Relaxed structures: I41/amd HfSiO4(110) on P4/nmm LaOF(001)

3 cells of HfSiO4(110) on 5 of LaOF(001), with [001] along [110]; the film is strained by +3.2% and −3.7% in the plane and −0.1% along its normal. The learned potential PET-MAD placed the film on the substrate, for up to three pairs of terminations. DFT then relaxed up to 6 Å on each side of the interface, with the rest of the substrate held and the rest of the film rigid, and the same atoms of each slab alone.

The interface (40 F, 24 Hf, 40 La, 136 O and 24 Si atoms), relaxed in r2SCAN+rVV10:
264
Lattice="4.0587 4.0587 0 -12.1761 8.1174 0 0 0 56" pbc="T T F"
F -4.033 4.056 7.209
F 0.025 4.056 7.209
F -12.151 8.115 7.209
F -8.092 8.115 7.209
F -4.033 8.115 7.209
La -0.001 2.022 8.565
La -8.119 6.081 8.565
La -4.06 6.081 8.565
La -0.001 6.081 8.565
La -8.119 10.14 8.565
O -2.03 2.029 9.72
O 2.029 2.029 9.72
O -6.089 6.087 9.72
O -2.03 6.087 9.72
O -6.089 10.146 9.72
O -0.001 0.001 9.96
O -4.059 4.059 9.96
O -0.001 4.059 9.96
O -8.118 8.118 9.96
O -4.059 8.118 9.96
La -2.035 4.058 11.099
La 2.024 4.058 11.099
La -10.152 8.117 11.099
La -6.094 8.117 11.099
La -2.035 8.117 11.099
F 0 0 12.76
F -2.029 2.029 12.76
F 2.029 2.029 12.76
F -4.059 4.059 12.76
F 0 4.059 12.76
F -6.088 6.088 12.76
F -2.029 6.088 12.76
F -8.117 8.117 12.76
F -4.059 8.117 12.76
F -6.088 10.147 12.76
La 0 2.029 14.404
La -8.117 6.088 14.404
La -4.059 6.088 14.404
La 0 6.088 14.404
La -8.117 10.147 14.404
O 0 0 15.659
O -2.029 2.029 15.659
O 2.029 2.029 15.659
O -4.059 4.059 15.659
O 0 4.059 15.659
O -6.088 6.088 15.659
O -2.029 6.088 15.659
O -8.117 8.117 15.659
O -4.059 8.117 15.659
O -6.088 10.147 15.659
La -6.088 4.059 16.913
La -2.029 4.059 16.913
La 2.029 4.059 16.913
La -10.147 8.117 16.913
La -6.088 8.117 16.913
F 0 0 18.557
F -2.029 2.029 18.557
F 2.029 2.029 18.557
F -4.059 4.059 18.557
F 0 4.059 18.557
F -6.088 6.088 18.557
F -2.029 6.088 18.557
F -8.117 8.117 18.557
F -4.059 8.117 18.557
F -6.088 10.147 18.557
La 0 2.029 20.201
La -8.117 6.088 20.201
La -4.059 6.088 20.201
La 0 6.088 20.201
La -8.117 10.147 20.201
O 0 0 21.456
O -2.029 2.029 21.456
O 2.029 2.029 21.456
O -4.059 4.059 21.456
O 0 4.059 21.456
O -6.088 6.088 21.456
O -2.029 6.088 21.456
O -8.117 8.117 21.456
O -4.059 8.117 21.456
O -6.088 10.147 21.456
La -6.088 4.059 22.71
La -2.029 4.059 22.71
La 2.029 4.059 22.71
La -10.147 8.117 22.71
La -6.088 8.117 22.71
F 0 0 24.354
F -2.029 2.029 24.354
F 2.029 2.029 24.354
F -4.059 4.059 24.354
F 0 4.059 24.354
F -6.088 6.088 24.354
F -2.029 6.088 24.354
F -8.117 8.117 24.354
F -4.059 8.117 24.354
F -6.088 10.147 24.354
La 0.005 2.004 25.976
La -8.097 6.061 26.011
La -4.085 6.078 26.046
La -0.036 6.118 25.982
La -8.084 10.184 25.997
O -2.037 1.987 27.242
O 0.021 4.031 27.184
O -2.019 6.087 27.228
O -8.104 8.168 27.187
O 0.008 0.021 27.323
O 2.032 2.075 27.251
O -4.084 4.047 27.311
O -6.125 6.058 27.255
O -4.067 8.087 27.319
O -6.065 10.197 27.273
La -2.008 4.047 28.407
La 1.968 4.05 28.449
La -6.121 8.105 28.459
La -10.057 8.162 28.504
La -2.065 8.07 28.671
F -8.178 7.173 29.931
F -0.025 4.638 30.043
F -2.748 5.806 30.017
F -5.573 6.084 30.032
O -9.382 10.451 30.349
F -6.964 11.039 30.328
O 0.32 1.385 30.574
O -3.571 8.77 30.649
O -2.112 3.362 30.738
O -0.758 7.114 30.662
O -6.269 8.454 30.822
Si 1.642 1.869 31.423
Si -3.493 3.218 31.558
Hf -1.454 5.262 31.601
Hf -6.914 6.568 31.581
Si -4.865 8.6 31.592
Hf -8.281 11.842 31.676
O 1.848 3.203 32.359
O -3.405 4.572 32.444
O -10.364 8.651 32.357
O -8.825 5.914 32.457
O 0.454 5.917 32.455
O -4.949 7.245 32.474
O -0.927 1.122 33.039
O -0.706 3.868 33.041
O -6.112 5.222 33.015
O -2.262 6.582 33.03
O -7.695 7.922 33.051
O -7.475 10.62 33.055
Si -0.818 2.499 33.888
Hf 1.189 4.55 33.905
Hf -4.188 5.899 33.885
Hf -9.592 7.27 33.883
Si -2.163 7.936 33.893
Si -7.567 9.259 33.924
O -2.162 2.392 34.765
O 0.535 2.618 34.757
O -4.872 3.987 34.763
O -3.509 7.821 34.769
O -8.928 9.168 34.771
O -6.217 9.407 34.768
O 2.571 3.748 35.343
O -2.837 5.108 35.349
O -5.553 6.693 35.349
O -10.967 8.043 35.337
O -0.137 5.334 35.356
O -8.258 6.476 35.352
Hf -3.522 3.196 36.216
Si -1.491 5.225 36.217
Si -6.902 6.577 36.217
Hf -4.875 8.607 36.216
Hf -10.286 9.96 36.216
Si -8.255 11.989 36.217
O -0.011 1.158 37.093
O -1.622 3.882 37.096
O -7.034 5.235 37.096
O -1.364 6.57 37.093
O -6.775 7.923 37.093
O -8.386 10.646 37.096
O -2.716 1.835 37.656
O 1.083 3.206 37.652
O -4.329 4.559 37.652
O -4.069 7.247 37.656
O -9.481 8.6 37.656
O -5.681 9.971 37.652
Hf -0.815 2.521 38.533
Si 1.215 4.549 38.533
Si -4.197 5.902 38.533
Si -9.609 7.254 38.533
Hf -2.167 7.932 38.533
Hf -7.579 9.285 38.533
O -0.123 4.41 39.417
O 2.555 4.686 39.414
O -5.535 5.763 39.417
O -2.857 6.039 39.414
O -8.268 7.391 39.414
O -6.888 11.174 39.417
O 0.554 1.703 39.963
O -2.18 3.333 39.966
O -0.799 7.115 39.963
O -6.211 8.468 39.963
O -3.533 8.745 39.966
O -8.945 10.098 39.966
Si -3.52 3.195 40.848
Hf -1.492 5.225 40.847
Hf -6.904 6.578 40.847
Si -4.873 8.607 40.848
Si -10.284 9.96 40.848
Hf -8.257 11.989 40.847
O 2.019 3.188 41.724
O -3.393 4.541 41.724
O -8.805 5.893 41.724
O 0.407 5.911 41.727
O -5.004 7.264 41.727
O -10.416 8.617 41.727
O -0.946 1.177 42.283
O -0.687 3.864 42.287
O -6.099 5.217 42.287
O -2.299 6.588 42.283
O -7.711 7.941 42.283
O -7.452 10.629 42.287
Si -0.815 2.519 43.164
Hf 1.215 4.55 43.164
Hf -4.197 5.903 43.164
Hf -9.608 7.256 43.164
Si -2.168 7.931 43.164
Si -7.579 9.284 43.164
O -2.16 2.402 44.041
O 0.532 2.636 44.038
O -4.88 3.988 44.038
O -3.513 7.814 44.041
O -8.924 9.167 44.041
O -6.233 9.4 44.038
O 2.572 3.751 44.604
O -2.84 5.104 44.604
O -0.14 5.346 44.607
O -8.251 6.457 44.604
O -5.551 6.699 44.607
O -10.963 8.052 44.607
Hf -3.522 3.197 45.507
Si -1.49 5.224 45.46
Si -6.902 6.577 45.46
Hf -4.875 8.608 45.507
Hf -10.287 9.961 45.507
Si -8.255 11.989 45.46
O -0.045 1.18 46.314
O -1.589 3.859 46.316
O -7 5.212 46.316
O -1.398 6.592 46.314
O -6.81 7.945 46.314
O -8.353 10.624 46.316
O 1.245 3.187 47.019
O -4.167 4.54 47.019
O 1.177 5.918 47.03
O -4.234 7.271 47.03
O -9.646 8.624 47.03
O -5.52 9.951 47.019
Hf -0.815 2.518 47.673
Hf -2.168 7.93 47.673
Hf -7.58 9.283 47.673
Si 1.214 4.549 47.985
Si -4.198 5.901 47.985
Si -9.61 7.254 47.985
O -0.127 4.072 48.779
O 2.56 5.017 48.774
O -5.539 5.425 48.779
O -2.851 6.37 48.774
O -8.263 7.723 48.774
O -6.892 10.837 48.779

The strained slab of I41/amd HfSiO4(110) alone (24 Hf, 96 O and 24 Si atoms), relaxed in r2SCAN+rVV10:
144
Lattice="4.0587 4.0587 0 -12.1761 8.1174 0 0 0 32" pbc="T T F"
O 0.536 1.385 6.927
O -2.169 3.65 6.93
O -0.817 6.797 6.927
O -6.228 8.15 6.927
O -3.522 9.062 6.93
O -8.934 10.415 6.93
Si -3.523 3.196 7.712
Si -4.877 8.607 7.712
Si -10.288 9.96 7.712
Hf -1.494 5.225 8.011
Hf -6.906 6.578 8.011
Hf -8.259 11.989 8.011
O 1.858 3.213 8.664
O -3.554 4.566 8.664
O 0.564 5.887 8.668
O -4.848 7.24 8.668
O -10.26 8.593 8.668
O -4.907 9.977 8.664
O -0.919 1.152 9.377
O -0.717 3.888 9.379
O -6.129 5.241 9.379
O -2.272 6.564 9.377
O -7.684 7.917 9.377
O -7.482 10.652 9.379
Si -0.818 2.52 10.23
Hf 1.212 4.549 10.189
Hf -4.2 5.902 10.189
Hf -9.611 7.255 10.189
Si -2.171 7.931 10.23
Si -7.582 9.284 10.23
O -2.169 2.403 11.085
O 0.535 2.635 11.082
O -4.877 3.988 11.082
O -3.522 7.814 11.085
O -8.934 9.167 11.085
O -6.23 9.399 11.082
O 2.571 3.755 11.65
O -2.84 5.108 11.65
O -0.145 5.341 11.653
O -8.252 6.461 11.65
O -5.557 6.694 11.653
O -10.968 8.047 11.653
Hf -3.525 3.196 12.526
Si -1.493 5.225 12.527
Si -6.905 6.578 12.527
Hf -4.877 8.608 12.526
Hf -10.289 9.961 12.526
Si -8.258 11.99 12.527
O -0.013 1.159 13.403
O -1.625 3.882 13.406
O -7.036 5.235 13.406
O -1.366 6.571 13.403
O -6.778 7.923 13.403
O -8.389 10.647 13.406
O -2.719 1.836 13.966
O 1.08 3.207 13.962
O -4.331 4.56 13.962
O -4.072 7.247 13.966
O -9.484 8.6 13.966
O -5.684 9.972 13.962
Hf -0.817 2.521 14.843
Si 1.212 4.549 14.843
Si -4.2 5.902 14.843
Si -9.611 7.255 14.843
Hf -2.17 7.933 14.843
Hf -7.582 9.286 14.843
O -0.126 4.411 15.727
O 2.552 4.686 15.724
O -5.538 5.764 15.727
O -2.86 6.039 15.724
O -8.271 7.392 15.724
O -6.891 11.175 15.727
O 0.551 1.704 16.273
O -2.183 3.334 16.276
O -0.802 7.116 16.273
O -6.213 8.469 16.273
O -3.536 8.745 16.276
O -8.947 10.098 16.276
Si -3.523 3.196 17.158
Hf -1.495 5.226 17.157
Hf -6.907 6.579 17.157
Si -4.876 8.607 17.158
Si -10.287 9.96 17.158
Hf -8.26 11.99 17.157
O 2.016 3.188 18.034
O -3.396 4.541 18.034
O -8.807 5.894 18.034
O 0.405 5.912 18.037
O -5.007 7.265 18.037
O -10.419 8.618 18.037
O -0.949 1.178 18.593
O -0.69 3.865 18.597
O -6.101 5.218 18.597
O -2.302 6.589 18.593
O -7.713 7.942 18.593
O -7.454 10.63 18.597
Si -0.817 2.52 19.474
Hf 1.212 4.551 19.474
Hf -4.199 5.904 19.474
Hf -9.611 7.257 19.474
Si -2.17 7.932 19.474
Si -7.582 9.285 19.474
O 0.529 2.636 20.349
O -4.883 3.989 20.349
O -6.236 9.401 20.349
O -2.163 2.403 20.351
O -3.515 7.815 20.351
O -8.927 9.168 20.351
O 2.569 3.752 20.914
O -2.842 5.105 20.914
O -0.142 5.347 20.917
O -8.254 6.458 20.914
O -5.554 6.7 20.917
O -10.966 8.053 20.917
Hf -3.525 3.198 21.817
Si -1.493 5.225 21.77
Si -6.904 6.578 21.77
Hf -4.878 8.609 21.817
Hf -10.29 9.962 21.817
Si -8.257 11.99 21.77
O -0.048 1.181 22.624
O -1.592 3.86 22.626
O -7.003 5.213 22.626
O -1.401 6.593 22.624
O -6.812 7.946 22.624
O -8.356 10.625 22.626
O 1.242 3.187 23.329
O -4.169 4.54 23.329
O 1.175 5.919 23.34
O -4.237 7.272 23.34
O -9.649 8.625 23.34
O -5.522 9.952 23.329
Hf -0.818 2.519 23.984
Hf -2.171 7.931 23.984
Hf -7.582 9.284 23.984
Si 1.211 4.549 24.295
Si -4.201 5.902 24.295
Si -9.612 7.255 24.295
O -0.13 4.073 25.089
O 2.557 5.017 25.084
O -5.541 5.426 25.089
O -2.854 6.37 25.084
O -8.266 7.723 25.084
O -6.894 10.837 25.089
